Relaxed structures from a DFT study of one HF molecule in organosilicate glass (SiCOH) with CH2 as a quarter of its bridges (modelled as Si32C16O48H32)

They can include metastable forms, forms that only their symmetry keeps from distorting, and reference structures, such as a clean host or a free molecule. Many lattices were held, and may come from another functional. Learned potentials proposed many of the starting structures, and made any amorphous part.

A cell of the film with one added HF (16 C, 1 F, 33 H, 48 O and 32 Si atoms), relaxed in r2SCAN+rVV10:
130
Lattice="12.0024 0.1335 0.069 0.1336 11.9619 -0.0575 0.0689 -0.0571 11.9627" pbc="T T T"
H 7.199 0.184 0.143
H 1.18 5.604 0.059
Si 3.176 9.641 0.104
C 4.715 8.625 0.338
H 4.351 7.583 0.388
O 10.429 10.013 0.451
O 5.257 2.776 0.626
C 8.263 11.805 0.554
H 8.784 0.722 0.706
O 7.116 7.542 1.43
O 6.351 5.021 1.464
Si 10.436 6.506 1.508
O 2.367 9.814 1.509
H 9.104 4.475 1.669
Si 5.939 8.659 1.727
Si 5.7 3.606 1.922
O 11.902 6.003 2.007
Si 10.456 9.581 2.007
O 6.644 10.09 2.032
O 10.234 7.992 2.126
C 9.089 5.452 2.169
Si 7.366 6.096 2.157
Si 7.902 11.116 2.224
O 11.888 10.017 2.593
O 6.802 2.74 2.712
Si 1.405 9.377 2.748
O 2.327 5.368 2.797
O 9.227 10.324 2.767
O 4.436 3.841 2.884
O 1.389 7.782 2.996
Si 0.972 6.215 3.116
O 5.173 8.177 3.091
H 9.305 5.276 3.232
O 7.417 0.272 3.395
O 6.896 6.286 3.722
H 4.184 11.8 3.699
Si 3.486 4.783 3.784
Si 7.167 1.781 3.966
H 9.174 3.113 4.055
O 1.922 10.133 4.068
Si 5.562 7.066 4.217
H 5.273 10.52 4.189
O 4.349 6.022 4.401
H 11.503 5.007 4.484
C 4.518 11.217 4.57
C 0.237 5.633 4.722
C 8.619 2.532 4.804
H 2.266 2.949 4.762
O 5.891 1.653 4.974
H 9.296 1.716 5.098
C 2.707 3.872 5.166
Si 3.049 10.287 5.201
H 11.684 6.574 5.283
O 5.871 7.794 5.633
O 3.462 8.805 5.73
Si 5.155 0.462 5.787
H 3.456 3.562 5.906
Si 1.343 4.833 5.98
H 9.616 5.66 6.008
H 7.88 5.897 6.176
Si 8.485 3.485 6.433
O 2.394 11.102 6.452
C 8.732 5.325 6.567
Si 4.706 8.307 6.643
O 3.99 1.124 6.729
F 11.252 8.046 6.67
O 6.361 11.728 6.758
O 1.947 6.011 6.916
H 11.03 0.294 6.988
O 0.514 3.807 6.959
H 6.094 3.601 7.131
O 9.784 2.894 7.247
H 9.477 11.875 7.289
Si 2.705 0.401 7.42
O 1.459 1.407 7.444
H 6.769 1.985 7.372
H 10.848 8.571 7.372
C 6.988 3.054 7.459
O 4.249 7.087 7.576
O 5.177 9.53 7.577
C 10.302 0.206 7.805
Si 6.286 10.642 7.971
Si 0.863 2.743 8.128
Si 2.755 6.741 8.089
O 7.726 9.924 8.062
H 11.341 6.109 8.215
H 1.163 10.525 8.337
Si 8.947 5.852 8.365
O 8.418 7.399 8.432
Si 10.083 1.923 8.51
O 1.996 8.097 8.518
O 10.18 9.379 8.518
O 3.207 11.845 8.848
Si 8.65 8.906 8.92
H 10.864 4.622 8.986
C 10.692 5.706 9.01
Si 10.853 10.847 8.958
O 11.553 2.453 9.053
O 1.985 3.339 9.117
Si 7.384 3.411 9.227
O 7.967 4.941 9.322
C 0.61 10.376 9.271
O 2.941 5.796 9.371
C 5.907 11.383 9.62
H 6.418 0.306 9.774
C 8.735 2.225 9.786
Si 1.211 8.712 9.808
H 0.959 11.15 9.964
H 8.304 1.258 10.069
O 6.031 3.294 10.14
Si 4.206 11.911 10.129
Si 2.35 4.525 10.172
O 12.054 7.811 10.331
O 10.027 11.338 10.283
H 6.281 10.673 10.367
Si 11.499 6.295 10.578
O 4.136 1.487 10.654
H 9.203 2.613 10.702
C 8.395 9.078 10.74
O 2.263 8.799 11.046
H 7.326 9.045 10.965
Si 4.781 2.897 11.08
O 3.595 3.995 11.076
C 0.87 5.033 11.127
H 8.814 8.176 11.21
H 5.323 8.606 11.342
O 3.621 11.017 11.364
H 0.383 4.124 11.513
Si 9.286 10.534 11.483
O 10.451 6.419 11.848

A cell of the film with one added HF (16 C, 1 F, 33 H, 48 O and 32 Si atoms), relaxed in r2SCAN+rVV10:
130
Lattice="12.0024 0.1335 0.069 0.1336 11.9619 -0.0575 0.0689 -0.0571 11.9627" pbc="T T T"
Si 3.21 9.617 0.036
H 1.093 5.42 0.137
H 7.179 0.175 0.16
H 4.368 7.578 0.413
C 4.741 8.618 0.359
O 10.422 10.023 0.452
O 5.247 2.775 0.601
C 8.247 11.801 0.566
H 8.762 0.723 0.715
O 6.367 5.013 1.445
O 2.3 9.774 1.378
Si 10.413 6.499 1.535
O 7.116 7.54 1.486
H 9.108 4.462 1.788
Si 5.939 8.658 1.77
Si 5.701 3.601 1.896
O 11.881 6.002 2.034
Si 10.456 9.588 2.006
O 10.227 7.998 2.121
O 6.643 10.087 2.08
C 9.078 5.461 2.241
Si 7.35 6.083 2.191
Si 7.904 11.117 2.241
O 11.891 10.013 2.596
O 6.796 2.729 2.688
Si 1.418 9.379 2.691
O 2.3 5.35 2.775
O 9.233 10.327 2.776
O 4.436 3.85 2.853
O 1.417 7.788 2.958
Si 0.974 6.234 3.114
O 5.156 8.169 3.125
H 9.296 5.338 3.312
O 7.433 0.279 3.41
O 6.836 6.239 3.747
H 4.294 11.737 3.678
Si 3.46 4.758 3.756
Si 7.172 1.794 3.957
H 9.156 3.162 4.034
O 2.018 10.159 3.958
Si 5.512 7.036 4.242
H 5.342 10.47 4.266
O 4.287 6.004 4.409
H 11.425 5.194 4.572
C 4.58 11.188 4.588
H 2.187 2.924 4.671
C 8.624 2.563 4.784
C 0.26 5.726 4.759
O 5.893 1.671 4.961
H 9.317 1.752 5.054
C 2.661 3.816 5.104
Si 3.065 10.293 5.169
H 11.842 6.735 5.342
O 5.815 7.738 5.673
O 3.429 8.809 5.744
Si 5.191 0.466 5.785
H 3.398 3.46 5.835
Si 1.352 4.813 5.955
H 9.664 5.648 6.041
H 7.927 5.901 6.174
F 0.378 8.715 6.28
Si 8.505 3.485 6.432
O 2.388 11.129 6.396
C 8.766 5.325 6.586
O 4.016 1.12 6.721
Si 4.679 8.341 6.665
O 6.424 11.77 6.754
O 0.498 3.817 6.939
O 2.054 5.941 6.893
H 11.083 0.243 7.008
H 0.913 8.483 7.035
H 6.116 3.629 7.132
O 9.795 2.861 7.232
H 9.521 11.847 7.269
Si 2.715 0.405 7.387
O 1.483 1.428 7.418
H 6.771 2.002 7.355
C 7.003 3.067 7.452
O 5.186 9.6 7.521
O 4.203 7.204 7.696
C 10.336 0.173 7.81
Si 6.326 10.669 7.953
Si 0.867 2.751 8.106
Si 2.718 6.734 8.107
O 7.739 9.911 8.057
H 11.317 6.315 8.249
Si 8.95 5.861 8.387
O 1.767 8.033 8.415
Si 10.102 1.893 8.499
O 8.374 7.386 8.463
H 1.212 10.597 8.495
O 10.192 9.335 8.581
O 3.207 11.831 8.814
H 10.965 4.724 8.861
Si 8.665 8.896 8.931
O 11.566 2.456 9.039
C 10.714 5.783 9.005
Si 10.839 10.8 8.972
O 1.994 3.377 9.074
Si 7.407 3.393 9.224
O 8.007 4.915 9.345
O 2.85 5.861 9.437
C 0.593 10.362 9.367
C 5.924 11.413 9.595
H 6.419 0.348 9.748
C 8.748 2.196 9.772
Si 1.186 8.683 9.831
H 8.319 1.227 10.049
O 6.04 3.279 10.123
H 0.873 11.088 10.141
Si 4.212 11.914 10.092
Si 2.323 4.522 10.183
O 10.01 11.346 10.287
H 6.303 10.716 10.352
O 12.104 7.779 10.496
O 4.116 1.493 10.621
Si 11.492 6.267 10.63
H 9.217 2.577 10.692
C 8.368 9.083 10.752
O 2.42 8.745 10.884
O 3.603 4.005 11.043
H 7.297 9.072 10.966
Si 4.78 2.894 11.052
C 0.82 4.936 11.148
H 8.767 8.18 11.236
O 3.647 11.008 11.328
H 0.313 3.997 11.421
H 5.378 8.575 11.38
Si 9.271 10.538 11.483
O 10.416 6.363 11.876

A cell of the film with one added HF (16 C, 1 F, 33 H, 48 O and 32 Si atoms), relaxed in r2SCAN+rVV10:
130
Lattice="12.0024 0.1335 0.069 0.1336 11.9619 -0.0575 0.0689 -0.0571 11.9627" pbc="T T T"
H 1.294 5.81 0.026
H 7.222 0.205 0.121
Si 3.179 9.625 0.091
C 4.717 8.613 0.337
H 4.356 7.57 0.39
O 10.425 10 0.442
C 8.277 11.808 0.536
O 5.272 2.76 0.626
H 8.815 0.712 0.695
O 7.116 7.542 1.44
O 6.326 5.03 1.462
Si 10.414 6.501 1.53
O 2.354 9.794 1.49
H 9.098 4.47 1.675
Si 5.938 8.66 1.727
Si 5.689 3.609 1.92
O 11.877 6.006 2.043
Si 10.445 9.581 1.998
O 6.64 10.094 2.024
O 10.214 7.992 2.138
C 9.069 5.441 2.183
Si 7.351 6.092 2.162
Si 7.901 11.123 2.204
O 11.877 10.011 2.593
O 6.794 2.767 2.729
Si 1.398 9.382 2.739
O 2.301 5.369 2.811
O 9.221 10.331 2.759
O 4.41 3.839 2.867
O 1.38 7.79 3.019
Si 0.957 6.226 3.133
O 5.164 8.177 3.089
H 9.277 5.258 3.247
O 7.409 0.284 3.371
O 6.877 6.28 3.727
H 4.207 11.801 3.699
Si 3.469 4.776 3.779
Si 7.168 1.786 3.96
H 9.185 3.1 4.046
O 1.924 10.152 4.048
Si 5.543 7.062 4.215
H 5.28 10.511 4.194
O 4.331 6.015 4.4
H 11.442 5.088 4.537
C 4.53 11.214 4.572
H 2.236 2.938 4.732
C 8.628 2.526 4.797
C 0.226 5.666 4.76
O 5.897 1.651 4.975
H 9.299 1.704 5.088
C 2.683 3.851 5.152
Si 3.047 10.298 5.189
H 11.727 6.634 5.337
O 5.845 7.792 5.631
O 3.435 8.81 5.722
Si 5.171 0.456 5.79
H 3.429 3.524 5.888
Si 1.34 4.818 5.987
H 9.662 5.628 6.03
H 7.93 5.895 6.186
Si 8.501 3.474 6.429
O 2.387 11.118 6.436
C 8.77 5.31 6.585
Si 4.685 8.324 6.635
O 4.005 1.117 6.734
O 6.386 11.732 6.758
O 1.964 5.999 6.902
H 11.052 0.254 6.966
O 0.513 3.807 6.99
H 6.115 3.623 7.12
O 9.802 2.868 7.238
H 9.499 11.816 7.236
Si 2.716 0.398 7.42
H 6.76 1.993 7.351
C 6.997 3.058 7.449
O 1.48 1.419 7.457
O 5.156 9.561 7.547
O 4.234 7.12 7.591
C 10.311 0.159 7.771
O 7.717 9.877 8.041
Si 6.3 10.632 7.962
Si 0.863 2.735 8.148
Si 2.751 6.725 8.095
H 11.373 6.132 8.255
Si 8.968 5.834 8.392
H 1.192 10.53 8.363
Si 10.055 1.859 8.478
O 8.41 7.365 8.454
O 1.925 8.04 8.523
O 10.189 9.344 8.511
O 3.212 11.835 8.845
Si 8.676 8.884 8.904
Si 10.85 10.792 8.935
H 10.907 4.631 9.001
C 10.721 5.712 9.04
O 11.536 2.398 9.062
O 1.917 3.328 9.202
Si 7.393 3.382 9.223
O 8.008 4.897 9.341
O 2.971 5.749 9.344
C 0.613 10.371 9.278
C 5.916 11.371 9.612
H 6.42 0.3 9.766
C 8.716 2.158 9.756
Si 1.19 8.706 9.821
H 8.269 1.19 10.005
H 0.928 11.142 9.991
O 6.038 3.276 10.136
Si 4.215 11.897 10.125
Si 2.356 4.534 10.212
O 10.044 11.331 10.263
O 12.02 7.844 10.39
H 6.295 10.667 10.361
O 4.145 1.474 10.65
Si 11.507 6.312 10.622
H 11.602 2.322 10.695
H 9.187 2.501 10.688
C 8.397 9.077 10.725
H 7.326 9.049 10.944
O 2.286 8.775 11.022
Si 4.792 2.88 11.082
O 3.61 3.983 11.088
C 0.931 5.129 11.192
H 8.809 8.179 11.207
H 5.328 8.592 11.343
O 3.628 11.002 11.357
Si 9.294 10.533 11.461
F 11.539 2.31 11.649
H 0.493 4.266 11.714
O 10.437 6.4 11.871

A cell of the film with one added HF (16 C, 1 F, 33 H, 48 O and 32 Si atoms), relaxed in r2SCAN+rVV10:
130
Lattice="12.0024 0.1335 0.069 0.1336 11.9619 -0.0575 0.0689 -0.0571 11.9627" pbc="T T T"
H 1.208 5.669 0.046
H 7.231 0.206 0.14
Si 3.216 9.655 0.069
C 4.759 8.651 0.32
H 4.4 7.606 0.36
O 10.451 10.02 0.438
C 8.295 11.822 0.548
O 5.257 2.765 0.622
H 8.821 0.735 0.697
O 6.365 5.019 1.424
O 7.128 7.548 1.442
Si 10.419 6.509 1.513
O 2.394 9.818 1.471
F 1.52 3.025 1.566
H 9.112 4.469 1.736
Si 5.966 8.684 1.721
Si 5.715 3.609 1.9
H 1.806 3.882 1.856
O 11.888 6.019 2.03
Si 10.475 9.586 1.989
O 6.685 10.103 2.036
O 10.221 8 2.118
C 9.082 5.461 2.201
Si 7.355 6.093 2.154
Si 7.939 11.137 2.219
O 11.919 9.974 2.581
O 6.818 2.757 2.703
Si 1.45 9.375 2.715
O 2.279 5.286 2.766
O 9.267 10.348 2.764
O 4.457 3.874 2.869
O 1.473 7.77 2.962
Si 0.975 6.235 3.113
O 5.178 8.212 3.08
H 9.296 5.324 3.271
O 7.449 0.292 3.39
O 6.835 6.26 3.707
H 4.222 11.801 3.683
Si 3.488 4.778 3.776
Si 7.188 1.8 3.957
O 1.956 10.128 4.039
H 9.187 3.143 4.057
Si 5.526 7.083 4.197
H 5.303 10.523 4.194
O 4.27 6.079 4.355
H 11.47 5.144 4.553
C 4.548 11.225 4.563
H 2.253 2.955 4.731
C 8.634 2.557 4.802
C 0.271 5.713 4.756
O 5.905 1.673 4.957
H 9.314 1.742 5.09
C 2.709 3.865 5.149
Si 3.068 10.308 5.186
H 11.794 6.694 5.333
O 5.848 7.779 5.625
O 3.46 8.827 5.738
Si 5.18 0.479 5.775
H 3.452 3.537 5.887
Si 1.372 4.842 5.987
H 9.64 5.657 6.009
H 7.906 5.914 6.171
Si 8.498 3.498 6.438
O 2.396 11.137 6.417
C 8.752 5.339 6.571
Si 4.712 8.335 6.645
O 4.01 1.141 6.71
O 6.397 11.761 6.743
O 2.004 6.008 6.914
H 11.065 0.308 6.986
O 0.527 3.829 6.958
H 6.11 3.635 7.144
O 9.797 2.904 7.248
H 9.513 11.881 7.273
Si 2.722 0.421 7.4
O 1.487 1.438 7.44
H 6.769 2.011 7.375
C 7 3.078 7.465
O 5.208 9.571 7.543
O 4.254 7.146 7.617
C 10.332 0.214 7.8
O 7.759 9.938 8.038
Si 6.329 10.667 7.952
Si 0.878 2.763 8.132
Si 2.764 6.76 8.108
H 11.354 6.229 8.226
Si 8.961 5.878 8.371
O 8.416 7.415 8.429
H 1.214 10.566 8.393
Si 10.102 1.925 8.508
O 1.925 8.081 8.5
O 10.219 9.382 8.52
O 3.234 11.847 8.818
H 10.931 4.691 8.92
Si 8.701 8.926 8.896
Si 10.871 10.837 8.947
O 11.566 2.474 9.049
C 10.719 5.765 8.999
O 1.995 3.374 9.117
Si 7.408 3.423 9.235
O 8.004 4.949 9.331
C 0.629 10.398 9.303
O 2.955 5.823 9.39
C 5.938 11.408 9.598
H 6.443 0.335 9.754
C 8.752 2.228 9.784
Si 1.209 8.726 9.82
H 0.947 11.161 10.023
H 8.32 1.261 10.062
Si 4.232 11.928 10.1
O 6.054 3.318 10.152
Si 2.362 4.546 10.186
H 6.314 10.703 10.349
O 10.055 11.364 10.276
O 12.065 7.839 10.406
O 4.151 1.509 10.611
Si 11.509 6.315 10.595
H 9.224 2.607 10.702
C 8.414 9.101 10.72
H 7.342 9.078 10.932
O 2.326 8.796 11.005
Si 4.792 2.908 11.072
O 3.615 4.016 11.079
C 0.886 5.061 11.141
H 8.819 8.197 11.196
H 5.378 8.636 11.331
O 3.654 11.033 11.337
Si 9.311 10.551 11.465
H 0.424 4.159 11.568
O 10.445 6.398 11.856

A cell of the film with one added HF (16 C, 1 F, 33 H, 48 O and 32 Si atoms), relaxed in r2SCAN+rVV10:
130
Lattice="12.0024 0.1335 0.069 0.1336 11.9619 -0.0575 0.0689 -0.0571 11.9627" pbc="T T T"
Si 3.226 9.621 0.07
H 7.142 0.08 0.17
H 0.927 5.167 0.15
H 4.545 7.656 0.182
C 4.824 8.714 0.312
O 10.436 10.006 0.456
O 5.253 2.742 0.614
F 2.902 6.42 0.597
C 8.227 11.742 0.567
H 8.715 0.685 0.69
H 2.763 5.921 1.407
O 6.356 4.992 1.452
Si 10.412 6.484 1.524
O 7.12 7.522 1.48
O 2.361 9.73 1.452
H 9.106 4.447 1.756
Si 5.947 8.647 1.768
Si 5.693 3.582 1.902
O 11.879 5.984 2.049
Si 10.472 9.57 2.006
O 10.235 7.979 2.125
C 9.076 5.439 2.222
Si 7.348 6.065 2.181
O 6.669 10.047 2.165
Si 7.919 11.089 2.265
O 11.91 9.985 2.595
O 6.775 2.725 2.725
Si 1.432 9.35 2.724
O 4.402 3.84 2.834
O 2.286 5.338 2.81
O 9.266 10.322 2.792
O 1.392 7.762 3.047
O 5.13 8.117 3.092
Si 0.93 6.218 3.16
H 9.294 5.303 3.291
O 7.45 0.272 3.414
O 6.841 6.221 3.74
H 4.26 11.735 3.696
Si 3.467 4.728 3.793
Si 7.168 1.776 3.978
O 1.978 10.128 4.02
H 9.149 3.144 4.061
Si 5.515 7.017 4.23
H 5.33 10.469 4.252
O 4.295 5.975 4.421
H 11.42 5.103 4.59
C 4.564 11.175 4.594
H 2.185 2.897 4.695
C 8.618 2.54 4.808
C 0.232 5.66 4.785
O 5.889 1.643 4.982
H 9.312 1.728 5.074
C 2.657 3.79 5.128
Si 3.07 10.265 5.192
H 11.772 6.642 5.378
O 5.823 7.727 5.653
O 3.438 8.775 5.738
Si 5.171 0.444 5.804
H 3.393 3.434 5.86
Si 1.345 4.778 5.994
H 9.63 5.624 6.013
H 7.895 5.87 6.17
O 2.391 11.083 6.428
Si 8.492 3.464 6.452
C 8.743 5.304 6.577
O 3.989 1.1 6.729
Si 4.681 8.291 6.664
O 6.388 11.742 6.781
O 2.018 5.925 6.91
H 11.062 0.262 7.019
O 0.498 3.765 6.958
H 6.106 3.609 7.159
O 9.787 2.86 7.262
H 9.505 11.848 7.296
Si 2.705 0.368 7.416
O 1.456 1.371 7.443
H 6.76 1.983 7.393
C 6.994 3.049 7.479
O 5.187 9.542 7.535
O 4.211 7.124 7.658
C 10.325 0.173 7.828
Si 6.308 10.628 7.971
Si 0.871 2.707 8.134
Si 2.717 6.711 8.122
O 7.741 9.907 8.059
H 11.292 6.408 8.239
Si 8.947 5.857 8.37
O 8.366 7.382 8.421
H 1.187 10.524 8.446
Si 10.094 1.889 8.529
O 1.838 8.018 8.472
O 10.199 9.331 8.538
H 11.006 4.776 8.775
O 3.211 11.802 8.839
Si 8.676 8.883 8.908
C 10.715 5.816 8.971
Si 10.845 10.787 8.975
O 11.561 2.441 9.069
O 2.019 3.324 9.078
Si 7.405 3.397 9.246
O 8.019 4.915 9.343
C 0.594 10.338 9.349
O 2.868 5.796 9.425
C 5.91 11.339 9.627
H 6.431 0.252 9.806
C 8.741 2.194 9.801
Si 1.211 8.666 9.839
H 8.305 1.227 10.075
H 0.908 11.091 10.082
Si 4.211 11.887 10.122
O 6.045 3.314 10.154
Si 2.32 4.484 10.193
O 10.007 11.317 10.291
H 6.272 10.61 10.361
O 12.129 7.755 10.511
O 4.165 1.475 10.6
Si 11.498 6.252 10.611
H 9.208 2.572 10.723
C 8.416 9.028 10.737
O 2.405 8.788 10.932
H 7.353 8.95 10.974
Si 4.785 2.881 11.064
O 3.577 3.95 11.075
C 0.75 4.829 11.086
H 0.196 3.879 11.152
H 8.869 8.133 11.186
H 5.494 8.889 11.387
O 3.615 11.043 11.384
Si 9.276 10.496 11.485
O 10.427 6.349 11.869
